Relaxed surfaces of NaInGe2O6 (C2/c)

Miller indices refer to the conventional cell with roughly a = 10.2 Å, b = 9.2 Å, c = 5.6 Å, beta = 107.3°. A slab's termination, or an adsorbate's site, needn't be the most stable one. Unless it was free, the lattice is the bulk crystal's, which may come from another functional.

A (110) slab with F added as an adsorbate (FGe8In4Na4O24, net moment 1 μB), relaxed in r2SCAN with the first 30 atoms held:
41
Lattice="5.6039 0 0 1.5136 6.7057 0 0 0 27.8093" pbc="T T F"
O 0.639 0.719 6.037
O 6.287 3.743 6.43
In 1.351 5.675 6.792
Ge 0.786 2.111 7.069
O 5.112 6.341 7.397
O 2.259 2.156 8.066
Na 4.35 4.301 8.193
O 5.045 2.035 8.278
Ge 3.574 1.019 8.433
O 2.426 5.649 8.555
O 3.324 0.605 10.091
O 6.091 4.251 10.119
Ge 2.033 5.125 10.146
Na 1.4 1.872 10.53
O 3.303 3.921 10.471
O 1.987 6.404 11.34
Ge 4.833 4.023 11.371
In 4.207 0.626 11.965
O 5.176 2.489 12.053
O 4.775 5.389 12.459
O 2.343 1.316 12.85
O 1.942 4.217 13.257
In 2.91 6.08 13.344
Ge 2.284 2.683 13.938
O 5.131 0.302 13.969
O 3.814 2.785 14.838
Na 5.718 4.834 14.779
Ge 5.084 1.581 15.164
O 1.026 2.454 15.19
O 3.793 6.101 15.219
O 4.688 0.974 16.721
O 1.977 4.628 16.768
Ge 3.442 5.623 16.827
O 4.782 4.546 17.301
Na 2.85 2.315 17.425
O 1.72 0.137 18.066
Ge 6.368 4.516 18.072
In 5.561 1.222 18.594
O 1.032 2.966 18.744
O 6.8 5.864 19.156
F 3.878 1.934 19.38

A (110) slab with F added as an adsorbate (FGe8In4Na4O24, net moment 1 μB), relaxed in r2SCAN with the first 30 atoms held:
41
Lattice="5.6039 0 0 1.5136 6.7057 0 0 0 27.8093" pbc="T T F"
O 0.639 0.719 6.037
O 6.287 3.743 6.43
In 1.351 5.675 6.792
Ge 0.786 2.111 7.069
O 5.112 6.341 7.397
O 2.259 2.156 8.066
Na 4.35 4.301 8.193
O 5.045 2.035 8.278
Ge 3.574 1.019 8.433
O 2.426 5.649 8.555
O 3.324 0.605 10.091
O 6.091 4.251 10.119
Ge 2.033 5.125 10.146
Na 1.4 1.872 10.53
O 3.303 3.921 10.471
O 1.987 6.404 11.34
Ge 4.833 4.023 11.371
In 4.207 0.626 11.965
O 5.176 2.489 12.053
O 4.775 5.389 12.459
O 2.343 1.316 12.85
O 1.942 4.217 13.257
In 2.91 6.08 13.344
Ge 2.284 2.683 13.938
O 5.131 0.302 13.969
O 3.814 2.785 14.838
Na 5.718 4.834 14.779
Ge 5.084 1.581 15.164
O 1.026 2.454 15.19
O 3.793 6.101 15.219
O 4.634 1.056 16.74
Ge 3.544 5.668 16.866
O 1.961 4.834 16.959
Na 2.678 2.497 17.237
O 4.742 4.414 17.242
O 2.071 0.319 17.938
In 5.74 0.796 18.433
Ge 5.668 4.29 18.743
O 0.75 2.706 18.859
O 6.772 5.603 19.074
F 4.441 4.396 19.96

A (110) slab with F added as an adsorbate (FGe8In4Na4O24, net moment 1 μB), relaxed in r2SCAN with the first 30 atoms held:
41
Lattice="5.6039 0 0 1.5136 6.7057 0 0 0 27.8093" pbc="T T F"
O 0.639 0.719 6.037
O 6.287 3.743 6.43
In 1.351 5.675 6.792
Ge 0.786 2.111 7.069
O 5.112 6.341 7.397
O 2.259 2.156 8.066
Na 4.35 4.301 8.193
O 5.045 2.035 8.278
Ge 3.574 1.019 8.433
O 2.426 5.649 8.555
O 3.324 0.605 10.091
O 6.091 4.251 10.119
Ge 2.033 5.125 10.146
Na 1.4 1.872 10.53
O 3.303 3.921 10.471
O 1.987 6.404 11.34
Ge 4.833 4.023 11.371
In 4.207 0.626 11.965
O 5.176 2.489 12.053
O 4.775 5.389 12.459
O 2.343 1.316 12.85
O 1.942 4.217 13.257
In 2.91 6.08 13.344
Ge 2.284 2.683 13.938
O 5.131 0.302 13.969
O 3.814 2.785 14.838
Na 5.718 4.834 14.779
Ge 5.084 1.581 15.164
O 1.026 2.454 15.19
O 3.793 6.101 15.219
O 4.628 1.043 16.729
O 1.919 4.81 16.903
Ge 3.498 5.692 16.871
Na 2.846 2.466 17.14
O 4.826 4.559 17.263
O 1.913 0.404 17.896
Ge 6.363 4.539 18.294
In 5.623 0.873 18.504
O 5.544 2.962 18.94
F 2.123 3.528 19.064
O 6.32 5.928 19.334
